Relaxed structures from a DFT study of one Ne atom on free-standing pristine graphene

They can include metastable forms, forms that only their symmetry keeps from distorting, and reference structures, such as a clean host or a free molecule. Many lattices were held, and may come from another functional. Learned potentials proposed many of the starting structures, and made any amorphous part.

A sheet (72 C and 1 Ne atoms), relaxed in r2SCAN+rVV10:
73
Lattice="14.7365 0 0 -7.3683 12.7622 0 0 0 14" pbc="T T F"
C 1.228 0.709 5.527
C 3.685 0.709 5.532
C 6.141 0.709 5.533
C 8.597 0.709 5.533
C 11.053 0.709 5.531
C 13.509 0.709 5.527
C 0 1.418 5.527
C 2.456 1.418 5.531
C 4.912 1.418 5.533
C 7.368 1.418 5.533
C 9.825 1.418 5.532
C 12.281 1.418 5.53
C 0 2.836 5.53
C 2.457 2.836 5.532
C 4.913 2.836 5.533
C 7.369 2.836 5.533
C 9.825 2.836 5.532
C 12.281 2.836 5.531
C -1.228 3.545 5.531
C 1.228 3.545 5.532
C 3.684 3.545 5.533
C 6.14 3.545 5.533
C 8.597 3.545 5.533
C 11.053 3.545 5.532
C -1.228 4.963 5.532
C 1.228 4.963 5.532
C 3.685 4.963 5.533
C 6.141 4.963 5.533
C 8.597 4.963 5.533
C 11.053 4.963 5.532
C -2.456 5.672 5.532
C 0 5.673 5.532
C 2.456 5.672 5.533
C 4.912 5.672 5.533
C 7.368 5.672 5.533
C 9.825 5.672 5.533
C -2.456 7.09 5.532
C 0 7.09 5.533
C 2.457 7.09 5.533
C 4.913 7.09 5.533
C 7.369 7.09 5.533
C 9.825 7.09 5.533
C -3.684 7.799 5.533
C -1.228 7.799 5.533
C 1.228 7.799 5.533
C 3.684 7.799 5.533
C 6.14 7.799 5.532
C 8.597 7.799 5.532
C -3.684 9.217 5.532
C -1.228 9.217 5.533
C 1.228 9.217 5.533
C 3.685 9.217 5.532
C 6.141 9.217 5.532
C 8.597 9.217 5.532
C -4.912 9.926 5.532
C -2.456 9.926 5.533
C 0 9.927 5.533
C 2.456 9.926 5.532
C 4.912 9.926 5.532
C 7.368 9.926 5.531
C -4.912 11.344 5.531
C -2.456 11.344 5.533
C 0 11.344 5.533
C 2.456 11.344 5.532
C 4.912 11.344 5.531
C 7.369 11.344 5.528
C -6.14 12.054 5.528
C -3.684 12.054 5.532
C -1.228 12.054 5.533
C 1.228 12.054 5.533
C 3.684 12.054 5.531
C 6.14 12.054 5.528
Ne -0.01 0.022 8.473

A sheet (72 C and 1 Ne atoms), relaxed in r2SCAN+rVV10:
73
Lattice="14.7365 0 0 -7.3683 12.7622 0 0 0 14" pbc="T T F"
C 1.215 0.706 5.52
C 3.671 0.706 5.52
C 6.127 0.706 5.522
C 8.583 0.706 5.523
C 11.04 0.706 5.524
C 13.495 0.706 5.524
C -0.013 1.415 5.522
C 2.443 1.415 5.518
C 4.899 1.415 5.521
C 7.355 1.415 5.522
C 9.811 1.415 5.524
C 12.267 1.415 5.525
C -0.013 2.833 5.522
C 2.443 2.833 5.519
C 4.899 2.833 5.522
C 7.355 2.833 5.523
C 9.811 2.833 5.524
C 12.268 2.833 5.525
C -1.241 3.542 5.524
C 1.215 3.542 5.521
C 3.671 3.542 5.522
C 6.127 3.542 5.522
C 8.583 3.542 5.523
C 11.039 3.542 5.524
C -1.241 4.96 5.524
C 1.215 4.96 5.523
C 3.671 4.96 5.523
C 6.127 4.96 5.523
C 8.583 4.96 5.523
C 11.039 4.96 5.524
C -2.469 5.669 5.524
C -0.013 5.669 5.524
C 2.443 5.669 5.523
C 4.899 5.669 5.523
C 7.355 5.669 5.523
C 9.811 5.669 5.523
C -2.469 7.087 5.523
C -0.013 7.087 5.524
C 2.443 7.087 5.523
C 4.899 7.087 5.523
C 7.355 7.087 5.522
C 9.811 7.087 5.523
C -3.697 7.796 5.523
C -1.241 7.796 5.523
C 1.215 7.796 5.523
C 3.671 7.796 5.523
C 6.127 7.796 5.522
C 8.583 7.796 5.522
C -3.697 9.214 5.522
C -1.241 9.214 5.523
C 1.215 9.214 5.523
C 3.671 9.214 5.523
C 6.127 9.214 5.522
C 8.583 9.214 5.522
C -4.925 9.923 5.522
C -2.469 9.923 5.522
C -0.013 9.923 5.523
C 2.443 9.923 5.523
C 4.899 9.923 5.523
C 7.355 9.923 5.522
C -4.925 11.341 5.521
C -2.469 11.341 5.521
C -0.013 11.341 5.522
C 2.443 11.341 5.523
C 4.899 11.341 5.523
C 7.355 11.341 5.522
C -6.153 12.051 5.521
C -3.697 12.05 5.521
C -1.241 12.05 5.522
C 1.215 12.05 5.523
C 3.671 12.05 5.524
C 6.127 12.051 5.523
Ne 1.361 2.099 8.481
